Relaxed crystal structures

SrCu2GeS4 (I-42m), relaxed in r2SCAN+rVV10:
{"group": "I-42m", "cell": {"a": 6.262, "c": 8.17}, "sites": [["Sr", "2a", 0, 0, 0], ["Cu", "4d", 0, 0.5, 0.25], ["Ge", "2b", 0, 0, 0.5], ["S", "8i", 0.2013, 0.2013, 0.3393]]}

Li2HgGeO4 (I-42m), relaxed in r2SCAN+rVV10:
{"group": "I-42m", "cell": {"a": 4.811, "c": 7.995}, "sites": [["Li", "4d", 0, 0.5, 0.25], ["Hg", "2a", 0, 0, 0], ["Ge", "2b", 0, 0, 0.5], ["O", "8i", 0.2075, 0.2075, 0.3672]]}
